Relaxed point defects in Ba2ZrO4 (I4/mmm)

Each is one defect in a periodic cell, named by the atoms that it adds and removes. Nearby atoms may have rearranged, and its site needn't be the most stable one. Unless it was free, the lattice is the bulk crystal's, which may come from another functional.

One interstitial Li atom (Ba48LiO96Zr24, charge +1), relaxed in r2SCAN:
169
Lattice="-12.5893 8.3929 0 -12.5893 -8.3929 0 0 8.3929 13.4742" pbc="T T T"
Zr -8.373 -4.197 0.031
O -21 -2.099 0.015
O -8.376 -2.099 0.015
O -4.191 -2.091 0.034
O -23.079 0.011 0.003
O -18.886 -0.01 0.003
O -10.49 -0.011 0.003
O -6.297 0.01 0.003
O -20.965 2.099 0.015
O -16.781 2.091 0.034
O -12.595 2.091 0.032
O -8.41 2.099 0.016
Zr -16.745 4.196 0.049
Zr -12.63 4.196 0.049
Zr -8.412 4.196 0.031
O -12.595 6.302 0.032
O -18.849 4.196 0.154
O -10.526 4.197 0.154
Ba -14.687 1.913 1.921
Ba -14.687 6.479 1.921
Ba -18.882 -2.109 1.985
Ba -14.688 -2.127 1.971
Ba -10.493 -2.11 1.985
Ba -6.316 -2.047 1.989
Ba -18.905 2.047 1.989
Ba -10.471 2.047 1.989
Ba -23.083 2.11 1.985
Ba -6.293 2.11 1.985
Ba -2.099 2.127 1.971
Ba -10.471 6.347 1.989
O -16.789 -4.197 2.097
O -12.586 -4.197 2.097
O -8.43 -4.197 2.138
O -20.983 0 2.118
O -16.778 -0.034 2.106
O -12.598 -0.032 2.106
O -8.393 0 2.117
O -4.188 0.033 2.106
O -8.355 4.196 2.138
O -12.598 8.425 2.106
O -16.426 4.196 2.183
O -12.948 4.196 2.182
Li -14.687 4.195 3.366
O -14.687 -2.142 4.605
O -10.505 -2.079 4.635
O -23.094 2.079 4.635
O -18.918 2.1 4.634
O -10.458 2.1 4.635
O -6.281 2.079 4.635
O -2.098 2.141 4.605
O -14.687 2.453 4.555
O -14.687 5.941 4.556
O -18.918 6.292 4.634
O -10.458 6.292 4.635
O -6.281 6.314 4.635
Ba -12.594 -4.197 4.749
Ba -4.191 4.196 4.749
Ba -16.833 -0.026 4.753
Ba -12.542 -0.026 4.753
Ba -8.393 -0.001 4.766
Ba -21.011 4.196 4.768
Ba -16.965 4.196 4.819
Ba -12.41 4.196 4.82
Ba -8.365 4.196 4.768
Ba -16.833 8.418 4.753
Ba -12.542 8.418 4.753
Ba -8.393 8.393 4.766
O -14.687 0.026 6.591
O -14.687 8.366 6.591
Zr -14.687 -2.092 6.712
O -12.594 -2.091 6.735
O -16.793 2.101 6.703
Zr -14.687 2.133 6.69
O -12.582 2.101 6.705
O -4.192 2.089 6.735
O -23.09 4.196 6.741
O -6.285 4.196 6.74
O -16.793 6.291 6.704
Zr -14.687 6.259 6.69
O -12.582 6.291 6.706
O -4.192 6.303 6.735
Zr -14.687 10.485 6.712
O -12.594 10.483 6.735
Zr -10.497 -2.1 6.757
O -10.491 -0.001 6.753
O -20.992 2.093 6.761
Zr -18.903 2.088 6.762
Zr -10.472 2.088 6.763
O -8.383 2.092 6.761
Zr -6.289 2.099 6.756
O -18.917 4.196 6.767
O -10.458 4.196 6.769
O -2.098 4.196 6.75
O -20.992 6.299 6.761
Zr -18.903 6.304 6.763
Zr -10.472 6.304 6.763
O -8.383 6.3 6.761
Zr -6.289 6.293 6.756
O -18.885 8.393 6.752
O -10.491 8.393 6.753
O -6.295 8.392 6.753
Zr -10.497 10.492 6.757
O -14.686 4.196 6.88
Ba -16.764 0.012 8.711
Ba -12.612 0.012 8.711
Ba -8.393 0 8.742
Ba -21.004 4.196 8.738
Ba -16.787 4.196 8.721
Ba -12.588 4.196 8.721
Ba -8.371 4.196 8.738
Ba -4.192 4.196 8.727
Ba -16.764 8.381 8.71
Ba -12.612 8.381 8.711
Ba -8.393 8.393 8.741
Ba -12.593 12.589 8.728
O -14.688 2.035 8.809
O -2.099 6.344 8.83
O -14.688 6.358 8.809
O -14.688 10.441 8.83
O -18.877 2.096 8.861
O -10.497 2.095 8.862
O -6.281 2.112 8.861
O -23.094 6.28 8.861
O -18.877 6.297 8.861
O -10.497 6.298 8.862
O -6.281 6.28 8.861
O -10.505 10.505 8.861
O -16.782 4.196 11.345
O -12.593 4.196 11.346
O -12.578 -0.011 11.353
O -8.318 4.196 11.391
O -20.983 8.393 11.368
O -16.797 8.404 11.353
O -12.578 8.403 11.353
O -8.393 8.393 11.368
O -4.208 8.381 11.353
O -16.838 12.589 11.399
O -12.536 12.589 11.398
O -8.467 12.589 11.391
Ba -14.688 2.104 11.469
Ba -10.474 2.103 11.494
Ba -23.104 6.273 11.502
Ba -18.902 6.289 11.493
Ba -14.688 6.288 11.469
Ba -10.474 6.288 11.494
Ba -6.271 6.273 11.502
Ba -2.098 6.303 11.481
Ba -18.86 10.512 11.502
Ba -14.688 10.483 11.482
Ba -10.515 10.512 11.502
Ba -6.313 10.496 11.493
O -14.687 12.589 13.326
O -12.579 2.105 13.449
O -16.798 6.288 13.448
O -12.578 6.288 13.449
O -14.688 8.357 13.439
O -2.099 8.429 13.439
O -4.208 10.498 13.448
Zr -12.579 0.02 13.451
Zr -16.793 4.196 13.457
O -14.688 4.196 13.459
Zr -12.583 4.196 13.457
O -10.476 4.196 13.46
Zr -20.982 8.393 13.465
Zr -16.797 8.373 13.451
Zr -12.579 8.373 13.451
Zr -8.393 8.393 13.465
Zr -4.208 8.412 13.451
O -6.31 12.589 13.459

One interstitial Zn atom (Ba18O36ZnZr9, charge +2), loosely relaxed in r2SCAN:
64
Lattice="-6.2947 -6.2947 -6.7371 -6.2947 6.2947 -6.7371 6.2947 -6.2947 -6.7371" pbc="T T T"
O -6.28 -6.264 -18.103
O -4.165 -8.38 -15.587
Ba -2.098 -6.314 -15.478
O -4.301 -4.198 -15.533
Ba -2.098 -2.079 -15.479
Ba -6.239 -6.246 -15.445
Ba -6.237 -2.147 -15.446
O -2.099 -4.199 -13.683
O -8.393 -2.068 -13.614
O -0.024 -10.492 -13.454
O -2.098 -8.42 -13.502
Zr -4.199 -0.003 -13.475
O -4.185 -6.295 -13.431
O -0.011 -6.295 -13.43
Zr -4.141 -4.198 -13.433
Zr -0.055 -4.197 -13.436
O -4.182 -2.099 -13.432
O -0.014 -2.099 -13.431
O -6.264 -4.196 -13.333
Ba -2.1 -6.597 -11.556
Ba -2.097 -1.796 -11.555
Ba -10.44 -2.047 -11.507
Ba -6.345 -2.046 -11.507
O 0.012 -8.424 -11.365
O -8.393 -4.194 -11.376
O -8.393 -0.096 -11.42
O -4.211 0.029 -11.366
O -3.742 -4.195 -11.27
O -0.454 -4.197 -11.271
Zn -2.097 -4.198 -10.106
O 2.128 -6.31 -8.85
O -2.097 -5.846 -8.948
O -2.099 -2.55 -8.949
O -6.324 -2.086 -8.849
O -6.19 2.098 -8.798
O -2.095 2.096 -8.838
Ba -4.498 -4.199 -8.661
Ba 0.304 -4.196 -8.659
Ba 4.194 -4.198 -8.73
Ba -4.253 0.049 -8.708
Ba -4.254 4.146 -8.708
O -2.098 -0.032 -6.874
O -4.197 -6.29 -6.79
O 0 -6.29 -6.79
O 4.196 -6.269 -6.764
Zr -2.099 -6.239 -6.78
Zr -2.098 -2.155 -6.78
O -4.196 -2.107 -6.789
O 0 -2.105 -6.789
O 2.122 -4.197 -6.715
Zr -6.292 -2.097 -6.736
Zr 2.096 -2.097 -6.737
Zr -2.099 2.097 -6.742
Zr -6.293 6.292 -6.737
O -4.228 2.098 -6.595
O -2.097 -4.197 -6.549
Ba -4.143 -0.055 -4.769
Ba -0.051 -0.052 -4.771
Ba -4.211 -4.197 -4.735
Ba 0.016 -4.199 -4.734
Ba 4.197 -4.197 -4.746
O -2.095 -2.004 -4.682
O 2.082 -2.13 -4.628
O -0.027 -0.016 -2.113

One interstitial Zn atom (Ba18O36ZnZr9), loosely relaxed in r2SCAN:
64
Lattice="-6.2947 -6.2947 -6.7371 -6.2947 6.2947 -6.7371 6.2947 -6.2947 -6.7371" pbc="T T T"
O -6.164 -6.277 -18.159
O -4.156 -8.37 -15.651
O -8.305 -4.205 -15.65
O -4.168 -4.069 -15.594
Ba -6.221 -6.277 -15.481
Ba -2.108 -6.276 -15.476
Ba -10.46 -2.121 -15.532
Ba -6.237 -2.076 -15.484
Ba -2.092 -2.081 -15.481
O -4.171 -6.292 -13.608
O -8.431 -2.097 -13.582
Zr -4.163 -8.398 -13.521
O -6.271 -4.169 -13.473
Zr -4.162 -4.199 -13.511
O -2.056 -4.186 -13.478
O -6.276 -0.045 -13.455
O -2.048 -0.038 -13.457
O -2.079 -8.387 -13.408
Zr -4.163 -0.006 -13.398
O -4.153 -2.119 -13.227
Ba -10.463 -2.111 -11.569
Ba -2.052 -10.445 -11.531
Ba -6.277 -6.304 -11.542
Ba -2.047 -6.306 -11.541
Ba -6.809 -2.041 -11.454
Ba -1.525 -2.043 -11.454
O -4.164 -8.362 -11.406
O 0.124 -8.374 -11.418
O -4.162 -4.53 -11.403
O 0.124 -4.176 -11.428
O -8.461 0.019 -11.421
O -4.157 0.479 -11.413
Zn -4.167 -2.519 -10.982
O -6.283 -6.272 -8.908
O -2.042 -6.267 -8.906
O -6.608 -2.082 -8.856
O -1.723 -2.078 -8.856
Ba -4.165 -0.042 -8.87
O -6.308 2.098 -8.913
O 2.132 -6.415 -8.814
Ba -4.164 -4.312 -8.697
Ba 0.08 -4.226 -8.747
Ba 4.178 -4.223 -8.744
O -4.162 -2.125 -6.953
O 2.13 -4.187 -6.903
O -4.163 2.085 -6.854
Zr -6.251 -6.271 -6.829
O -4.163 -6.308 -6.827
Zr -2.075 -6.273 -6.827
O -6.256 -4.197 -6.802
O -2.071 -4.197 -6.802
Zr -6.271 -2.094 -6.805
Zr -2.054 -2.095 -6.804
O -6.245 -0.003 -6.806
O -2.075 -0.003 -6.803
Zr -6.244 2.068 -6.843
Zr -2.084 2.068 -6.843
O -6.197 4.198 -6.845
O 0.047 -2.099 -6.669
Ba -4.163 -4.174 -4.794
Ba 0.022 -4.16 -4.791
Ba -4.163 -0.014 -4.792
O -2.158 -2.08 -4.679
O -2.158 2.117 -4.689

One interstitial Zn atom (Ba18O36ZnZr9, charge +1, atomic moments summing to 0.7 μB), loosely relaxed in r2SCAN:
64
Lattice="-6.2947 -6.2947 -6.7371 -6.2947 6.2947 -6.7371 6.2947 -6.2947 -6.7371" pbc="T T T"
O -6.314 -6.199 -18.128
Ba -2.097 -6.303 -15.469
O -4.076 -4.197 -15.549
Ba -2.097 -2.093 -15.467
Ba -6.292 -6.267 -15.441
Ba -6.298 -2.128 -15.443
O -2.097 -8.482 -13.547
O -4.177 -6.308 -13.461
O -0.019 -6.309 -13.459
O -6.274 -4.197 -13.476
Zr -4.195 -4.198 -13.486
O -4.178 -2.087 -13.462
O -0.018 -2.086 -13.461
O -10.487 -0.006 -13.477
Zr -8.392 -0.018 -13.478
O -6.298 -0.006 -13.476
O -8.392 -2.115 -13.418
O -2.1 -4.198 -13.236
Ba -2.098 -10.484 -11.531
Ba -10.501 -2.087 -11.497
Ba -6.282 -2.087 -11.496
O -0.013 -8.488 -11.39
Ba -2.093 -6.878 -11.429
Ba -2.092 -1.523 -11.429
O -8.392 0.014 -11.37
O -4.174 0.095 -11.391
O -4.22 -4.197 -11.341
O 0.017 -4.193 -11.343
Zn -2.117 -4.193 -11.186
O -6.254 -6.333 -8.884
O 2.063 -6.335 -8.883
O -6.257 -2.066 -8.882
O 2.065 -2.066 -8.883
O -2.097 -6.504 -8.831
Ba 4.196 -4.199 -8.765
O -2.095 -1.89 -8.831
O -6.416 2.096 -8.81
O -2.096 2.094 -8.843
Ba -4.173 -4.197 -8.723
Ba -0.028 -4.197 -8.728
Ba -4.199 0.028 -8.705
Ba -4.193 4.165 -8.707
Zr -6.264 -6.276 -6.816
Zr 2.069 -6.276 -6.815
O 4.198 -6.207 -6.808
O -6.254 -4.198 -6.825
O -2.098 -4.197 -6.82
O 2.058 -4.198 -6.826
Zr -6.265 -2.121 -6.814
Zr 2.069 -2.12 -6.814
O -4.192 -2.095 -6.739
Zr -2.098 -2.083 -6.74
O -0.003 -2.095 -6.738
O -2.098 0.015 -6.683
Zr -6.298 2.097 -6.743
O -4.216 2.098 -6.74
Zr -2.098 2.097 -6.719
Ba -4.197 -4.199 -4.757
Ba 0.002 -4.2 -4.756
Ba -4.204 -0.012 -4.76
Ba 0.01 -0.011 -4.76
O 2.114 -2.19 -4.653
O -2.098 -2.111 -4.631
O -2.1 2.099 -4.625

One interstitial Cl atom (Ba18ClO36Zr9, charge -1), loosely relaxed in r2SCAN:
64
Lattice="-6.2947 -6.2947 -6.7371 -6.2947 6.2947 -6.7371 6.2947 -6.2947 -6.7371" pbc="T T T"
O -6.292 -6.251 -18.104
O -4.155 -8.39 -15.585
O -4.088 -4.196 -15.553
Ba -6.274 -6.23 -15.446
Ba -2.098 -6.233 -15.441
Ba -6.272 -2.163 -15.446
Ba -2.097 -2.161 -15.441
O -6.313 -4.197 -13.638
O -0.038 -10.492 -13.458
O -2.098 -8.437 -13.498
Zr -4.2 -0.005 -13.476
O -4.18 -6.305 -13.434
O -0.017 -6.306 -13.43
Zr -4.195 -4.197 -13.377
Zr 0 -4.197 -13.378
O -4.177 -2.089 -13.432
O -0.018 -2.089 -13.433
O -2.098 -4.2 -13.29
O -8.394 -2.115 -13.329
Ba -2.099 -6.63 -11.472
Ba -10.431 -2.072 -11.504
Ba -6.353 -2.069 -11.505
Ba -2.093 -1.767 -11.47
O 0.003 -8.438 -11.367
O -4.728 -4.199 -11.404
O 0.529 -4.198 -11.403
O -4.192 0.042 -11.366
O -8.393 0.105 -11.4
O -8.392 -4.196 -11.343
Cl -2.098 -4.197 -10.114
O -6.34 -2.096 -8.85
O -2.1 2.101 -8.873
O -2.096 -6.818 -8.813
O 2.14 -6.297 -8.849
O -2.096 -1.574 -8.812
O -6.405 2.095 -8.817
Ba -4.521 -4.197 -8.736
Ba 0.316 -4.195 -8.735
Ba 4.195 -4.196 -8.715
Ba -4.219 0.064 -8.708
Ba -4.221 4.132 -8.711
O -2.097 -4.197 -6.94
O -4.179 2.096 -6.901
O -4.205 -6.268 -6.778
Zr -2.098 -6.291 -6.836
O 0.01 -6.269 -6.777
O 4.197 -6.253 -6.761
O -4.206 -2.128 -6.779
Zr -2.098 -2.102 -6.836
O 0.01 -2.127 -6.775
O 2.136 -4.197 -6.724
Zr -6.29 -2.095 -6.741
Zr 2.094 -2.095 -6.739
Zr -2.098 2.097 -6.73
Zr -6.29 6.289 -6.741
O -2.098 0.016 -6.592
Ba -4.139 -4.199 -4.78
Ba -0.051 -4.2 -4.781
Ba 4.194 -4.198 -4.762
Ba -4.131 -0.031 -4.769
Ba -0.061 -0.034 -4.767
O -2.099 -2.207 -4.662
O 2.099 -2.141 -4.629
O -0.044 -0.002 -2.112

One interstitial Cl atom (Ba18ClO36Zr9, charge +1), loosely relaxed in r2SCAN:
64
Lattice="-6.2947 -6.2947 -6.7371 -6.2947 6.2947 -6.7371 6.2947 -6.2947 -6.7371" pbc="T T T"
O -6.206 -6.188 -18.101
O -4.202 -8.337 -15.585
O -4.392 -4.199 -15.571
Ba -2.085 -10.494 -15.455
Ba -2.063 -6.379 -15.464
Ba -2.061 -2.011 -15.466
Ba -6.274 -6.257 -15.394
Ba -6.271 -2.137 -15.396
O -2.087 -4.195 -13.949
Zr -4.131 -4.198 -13.575
O -2.067 -8.497 -13.504
O -6.287 -4.197 -13.451
Zr -0.067 -4.198 -13.504
Zr -8.359 -0.01 -13.459
O -4.122 -6.286 -13.406
O -0.007 -6.308 -13.414
O -8.395 -2.108 -13.407
O -4.123 -2.11 -13.407
O -0.005 -2.086 -13.413
O -6.267 -0.017 -13.423
Ba -2.093 -10.494 -11.496
Ba -6.286 -2.077 -11.484
Ba -10.446 -2.032 -11.479
O 0.091 -8.5 -11.362
Ba -1.957 -6.86 -11.378
O -0.608 -4.197 -11.355
Ba -1.957 -1.535 -11.375
O -4.137 0.098 -11.362
O -8.346 -4.185 -11.311
O -4.543 -4.199 -11.263
O -8.411 -0.009 -11.344
Cl -2.701 -4.196 -11.18
O -6.258 -6.328 -8.852
O -2.018 -6.411 -8.799
O 2.095 -6.351 -8.848
O -6.256 -2.065 -8.849
O -2.018 -1.981 -8.797
O -6.077 2.097 -8.817
O -2.184 2.099 -8.792
Ba -0.065 -4.197 -8.728
Ba -4.18 0.053 -8.676
Ba -4.184 4.143 -8.677
Ba -4.195 -4.196 -8.598
Zr -6.239 -6.276 -6.78
Zr 2.1 -6.278 -6.757
O 4.228 -6.194 -6.766
O -6.229 -4.197 -6.791
O -2.045 -4.197 -6.779
O 2.063 -4.198 -6.807
Zr -6.239 -2.12 -6.778
Zr 2.099 -2.118 -6.758
O -4.163 -6.283 -6.746
O -4.163 -2.112 -6.744
Zr -2.065 -2.089 -6.719
O 0.027 -2.085 -6.685
O -2.1 0.008 -6.659
Zr -2.099 2.096 -6.663
O -4.254 2.097 -6.5
Ba -4.178 -4.197 -4.728
Ba 0.048 -4.199 -4.732
Ba -4.155 -0.075 -4.743
Ba 0.012 -0.028 -4.75
O 2.154 -2.196 -4.624
O -2.113 -2.095 -4.605

One interstitial Cl atom (Ba18ClO36Zr9, atomic moments summing to 0.9 μB), loosely relaxed in r2SCAN:
64
Lattice="-6.2947 -6.2947 -6.7371 -6.2947 6.2947 -6.7371 6.2947 -6.2947 -6.7371" pbc="T T T"
O -6.284 -6.242 -18.1
O -4.185 -8.381 -15.592
O -8.257 -4.195 -15.558
O -4.148 -4.197 -15.564
Ba -2.056 -6.277 -15.457
Ba -2.056 -2.118 -15.458
Ba -6.289 -6.241 -15.431
Ba -6.289 -2.151 -15.432
O -2.1 -8.455 -13.513
Zr -4.131 -4.197 -13.519
O -0.043 -10.492 -13.448
O -4.158 -6.299 -13.442
O -0.013 -6.309 -13.435
O -6.245 -4.197 -13.421
O -2.082 -4.198 -13.412
Zr 0.005 -4.197 -13.388
O -4.157 -2.096 -13.44
O -0.014 -2.086 -13.435
O -8.393 -2.111 -13.332
Ba -2.075 -6.707 -11.459
Ba -10.463 -2.076 -11.487
Ba -6.354 -2.023 -11.493
Ba -2.073 -1.686 -11.459
O 0.01 -8.447 -11.362
O -4.692 -4.201 -11.383
O 0.464 -4.198 -11.393
O -8.374 0.099 -11.39
O -4.183 0.067 -11.374
O -8.386 -4.196 -11.33
Cl -2.333 -4.197 -10.374
O 2.111 -6.31 -8.855
O -2.07 -6.736 -8.812
Ba 0.122 -4.198 -8.77
O -6.305 -2.083 -8.845
O -2.067 -1.655 -8.811
O -6.333 2.096 -8.815
Ba 4.174 -4.197 -8.725
Ba -4.208 0.041 -8.701
Ba -4.208 4.154 -8.702
Ba -4.478 -4.198 -8.629
O -2.115 -4.197 -6.964
O -4.16 2.098 -6.878
O -4.206 -6.26 -6.758
Zr -2.102 -6.296 -6.812
O 0.002 -6.274 -6.756
Zr 2.08 -6.289 -6.768
O 4.195 -6.235 -6.777
O 2.092 -4.198 -6.778
O -4.206 -2.134 -6.758
Zr -2.102 -2.098 -6.812
O 0.002 -2.122 -6.755
Zr 2.08 -2.106 -6.768
Zr -6.291 -6.296 -6.74
Zr -6.291 -2.099 -6.739
Zr -2.1 2.098 -6.691
O -2.098 0.012 -6.596
Ba -4.155 -4.197 -4.756
Ba -0.027 -4.198 -4.763
Ba 4.184 -4.198 -4.754
Ba -0.061 -0.079 -4.756
Ba -4.168 -0.025 -4.75
O -2.081 -2.198 -4.653
O 2.111 -2.165 -4.637
O -0.009 -0.02 -2.109

One interstitial P atom (Ba18O36PZr9, charge -1), loosely relaxed in r2SCAN:
64
Lattice="-6.2947 -6.2947 -6.7371 -6.2947 6.2947 -6.7371 6.2947 -6.2947 -6.7371" pbc="T T T"
O -6.284 -6.236 -18.12
O -4.213 -4.195 -15.77
O -8.392 -4.172 -15.647
Ba -2.013 -6.283 -15.493
Ba -10.445 -2.072 -15.493
Ba -2.002 -2.074 -15.502
Ba -6.303 -2.05 -15.513
O -4.161 -6.298 -13.705
Zr -4.177 -4.176 -13.744
O -4.15 -2.062 -13.732
Zr -4.128 -8.384 -13.567
O -6.267 -4.173 -13.583
O -2.046 -8.403 -13.51
Zr -8.354 -4.181 -13.518
O -8.34 -2.085 -13.494
O -10.437 -0.009 -13.466
O 0.043 -6.26 -13.401
O -2.118 -4.185 -13.42
O 0.037 -2.102 -13.407
Ba -2.061 -10.474 -11.557
Ba -2.008 -6.37 -11.507
Ba -10.441 -2.119 -11.523
Ba -6.268 -1.958 -11.507
Ba -2.015 -2.006 -11.504
O -4.141 -8.359 -11.421
O 0.02 -8.434 -11.385
O 0.091 -4.174 -11.38
O -8.335 0.021 -11.377
O -4.148 -0.002 -11.426
P -4.201 -4.175 -11.166
O -5.704 -4.182 -10.384
O 2.147 -6.174 -8.925
Ba -8.177 -4.181 -8.872
O 2.137 -2.173 -8.92
O -6.367 2.112 -8.868
O -2.018 -6.343 -8.837
Ba 0.067 -4.182 -8.761
O -2.008 -2.017 -8.837
O -6.309 -1.785 -8.813
Ba -4.147 0.006 -8.756
Ba -0.001 -0.007 -8.77
Ba -4.059 -4.183 -8.401
O -4.187 2.115 -6.878
Zr -6.253 -6.307 -6.758
O 0.06 -6.251 -6.786
Zr 2.167 -6.271 -6.834
O 4.248 -6.255 -6.769
O -6.251 -4.181 -6.83
O 2.148 -4.181 -6.76
Zr -6.255 -2.052 -6.76
O 0.061 -2.119 -6.779
O -2.039 0.02 -6.754
Zr -2.02 -6.297 -6.74
O -1.99 -4.18 -6.694
O -4.142 -2.061 -6.731
Zr -2.018 -2.064 -6.74
Zr -6.265 2.112 -6.743
Ba -4.163 -4.19 -4.814
Ba 0.092 -4.183 -4.801
Ba 0.035 -0.109 -4.771
Ba -4.145 0.055 -4.788
O -2.315 2.118 -4.719
O -2.053 -2.084 -4.641
O -0.017 -0.272 -2.074

One interstitial P atom (Ba18O36PZr9, charge +1), loosely relaxed in r2SCAN:
64
Lattice="-6.2947 -6.2947 -6.7371 -6.2947 6.2947 -6.7371 6.2947 -6.2947 -6.7371" pbc="T T T"
O -6.269 -6.18 -18.131
O -4.198 -8.292 -15.618
O -8.334 -4.178 -15.62
O -3.969 -4.21 -15.577
Ba -2.062 -6.333 -15.461
Ba -2.06 -2.067 -15.473
Ba -6.296 -2.082 -15.429
Zr -4.256 -4.2 -13.609
O -2.094 -8.544 -13.533
O -6.262 -4.201 -13.531
O -8.397 -2.106 -13.466
O -4.247 -2.1 -13.53
Zr -8.393 -0.003 -13.45
O -4.136 -6.277 -13.435
O -0.091 -6.302 -13.402
Zr 0.024 -4.204 -13.372
O -2.155 -3.973 -12.926
Ba -10.467 -2.077 -11.489
Ba -6.304 -2.062 -11.515
O 0.151 -8.546 -11.395
O -8.343 -4.159 -11.398
O 0.356 -4.16 -11.357
O -4.225 -4.11 -11.364
Ba -2.074 -1.589 -11.403
O -4.199 0.094 -11.406
P -2.543 -4.369 -11.298
O -8.329 -0.035 -11.348
Ba -2.088 -7.162 -11.249
O 2.072 -6.354 -8.897
O -6.222 -6.327 -8.891
O -6.236 -2.04 -8.878
O -2.086 -6.389 -8.787
Ba -0.138 -4.195 -8.823
Ba 4.186 -4.203 -8.772
O -2.08 -1.866 -8.804
Ba -4.222 0.009 -8.708
Ba -0.025 -0.018 -8.723
O -6.526 2.101 -8.738
Ba -4.262 4.174 -8.675
Ba -4.168 -4.175 -8.647
O -6.239 -4.198 -6.851
O 2.034 -4.199 -6.887
O -4.208 2.086 -6.861
Zr -6.268 -6.281 -6.8
O -0.008 -6.288 -6.753
Zr 2.059 -6.273 -6.829
O 4.199 -6.222 -6.838
O -2.121 -4.176 -6.76
Zr -6.271 -2.117 -6.793
O -4.185 -2.077 -6.777
O -0.002 -2.074 -6.784
Zr 2.065 -2.13 -6.824
Zr -2.116 2.103 -6.755
O -4.187 -6.28 -6.734
Zr -2.092 -2.067 -6.723
O -2.092 0.036 -6.689
O -6.278 4.213 -6.721
Ba 4.183 -4.287 -4.807
Ba -4.196 -4.198 -4.766
Ba -0.006 -4.196 -4.756
Ba -4.192 -0.018 -4.756
Ba 0.011 -0.034 -4.779
O 2 -2.26 -4.659
O -2.038 -2.046 -4.622

One interstitial P atom (Ba18O36PZr9, charge +3), loosely relaxed in r2SCAN:
64
Lattice="-6.2947 -6.2947 -6.7371 -6.2947 6.2947 -6.7371 6.2947 -6.2947 -6.7371" pbc="T T T"
O -6.254 -6.242 -18.101
Ba -2.1 -6.392 -15.499
O -8.393 -4.175 -15.487
O -4.321 -4.128 -15.541
Ba -2.098 -2.049 -15.474
Ba -6.315 -6.225 -15.424
Ba -6.265 -2.139 -15.445
O -2.098 -4.248 -13.763
O -2.098 -8.544 -13.634
Zr -4.13 -4.22 -13.558
O -8.392 -1.99 -13.632
O -4.169 -6.327 -13.499
O -0.028 -6.325 -13.501
Zr -4.197 -0.029 -13.457
O -2.098 -0.001 -13.468
Zr 0.001 -0.028 -13.458
Zr -8.392 -4.171 -13.374
O -4.171 -2.147 -13.309
O -0.025 -2.146 -13.31
O -6.227 -4.199 -13.226
Ba -2.097 -6.858 -11.725
Ba -10.441 -2.023 -11.501
Ba -6.343 -2.022 -11.501
O 0.008 -8.476 -11.397
Ba -2.098 -1.755 -11.383
O -8.392 0.049 -11.419
O -4.237 0.052 -11.364
O -8.392 -3.88 -11.317
O -3.412 -4.529 -11.216
O -0.786 -4.528 -11.214
P -2.1 -4.434 -10.265
O -2.099 -5.787 -9.356
O -6.244 -2.125 -8.883
O 2.047 -2.128 -8.881
O 2.111 -6.357 -8.833
O -2.095 -1.572 -8.754
O -6.17 2.169 -8.806
Ba 4.197 -4.255 -8.744
Ba -4.176 0.068 -8.688
Ba -4.224 4.157 -8.706
Ba -4.426 -4.167 -8.611
Ba 0.228 -4.165 -8.611
O -4.169 -6.277 -6.858
O -0.027 -6.276 -6.859
O -2.098 -4.155 -6.85
Zr -6.269 -2.141 -6.801
Zr -2.099 -2.052 -6.773
Zr 2.073 -2.141 -6.799
Zr -6.36 2.076 -6.823
Zr -2.098 -6.209 -6.662
O -6.3 -4.232 -6.747
O 2.105 -4.233 -6.747
O -4.2 -2.129 -6.738
O 0.004 -2.129 -6.737
O -2.098 0.078 -6.499
O -4.264 2.096 -6.489
Ba 4.199 -4.245 -4.743
Ba -4.236 -4.138 -4.74
Ba 0.04 -4.139 -4.74
O 2.092 -2.182 -4.658
Ba -4.202 -0.11 -4.744
Ba 0.005 -0.111 -4.743
O -2.097 -2.097 -4.625
O -0.012 -0.061 -2.096

One interstitial P atom (Ba18O36PZr9, charge +5), loosely relaxed in r2SCAN:
64
Lattice="-6.2947 -6.2947 -6.7371 -6.2947 6.2947 -6.7371 6.2947 -6.2947 -6.7371" pbc="T T T"
O -6.263 -6.293 -18.11
O -4.177 -8.37 -15.58
O -4.307 -4.196 -15.573
Ba -2.097 -10.49 -15.464
Ba -2.099 -6.404 -15.484
Ba -6.25 -6.261 -15.45
Ba -6.25 -2.132 -15.451
Ba -2.097 -1.99 -15.483
Zr -4.148 -4.197 -13.619
O -2.098 -4.199 -13.631
O -8.393 -2.045 -13.637
O -2.098 -8.435 -13.53
Zr -12.579 -0.008 -13.47
Zr -4.206 -0.009 -13.471
O -0.037 -10.492 -13.415
O -4.184 -6.269 -13.395
O -0.014 -6.268 -13.397
O -4.183 -2.125 -13.395
O -0.014 -2.125 -13.394
O -6.238 -4.197 -13.289
Zr -8.393 0.05 -13.34
Ba -2.098 -6.67 -11.64
Ba -2.098 -1.727 -11.639
Ba -2.098 -10.49 -11.485
Ba -10.441 -2.063 -11.502
Ba -6.344 -2.061 -11.501
O 0.035 -8.395 -11.373
O -8.394 -0.114 -11.383
O -4.227 0 -11.374
O -3.361 -4.198 -10.993
O -0.834 -4.199 -10.995
P -2.097 -4.198 -10.098
O -2.097 -5.463 -9.205
O -2.099 -2.933 -9.205
O 2.115 -6.322 -8.843
O -6.312 -2.073 -8.843
O -6.186 2.101 -8.838
O -2.098 2.095 -8.83
Ba -4.241 0.035 -8.714
Ba -4.242 4.161 -8.714
Ba -4.592 -4.198 -8.591
Ba 0.397 -4.197 -8.593
O -4.167 -6.28 -6.855
O -0.029 -6.278 -6.855
O -4.167 -2.115 -6.855
O -0.029 -2.116 -6.857
O -2.097 -0.055 -6.899
Zr -6.343 2.098 -6.884
O 4.197 -6.254 -6.794
O 2.135 -4.198 -6.679
Zr -6.285 -2.091 -6.733
Zr 2.089 -2.091 -6.733
Zr -2.098 2.097 -6.746
Zr -2.098 -2.151 -6.604
O -4.253 2.097 -6.556
O -2.099 -4.198 -6.53
Ba -4.146 -0.037 -4.766
Ba -0.049 -0.039 -4.765
Ba -4.292 -4.199 -4.733
Ba 0.096 -4.198 -4.733
O 2.065 -2.101 -4.635
O -2.096 -1.99 -4.646
O -2.099 2.098 -4.647
O -0.015 -0.027 -2.106
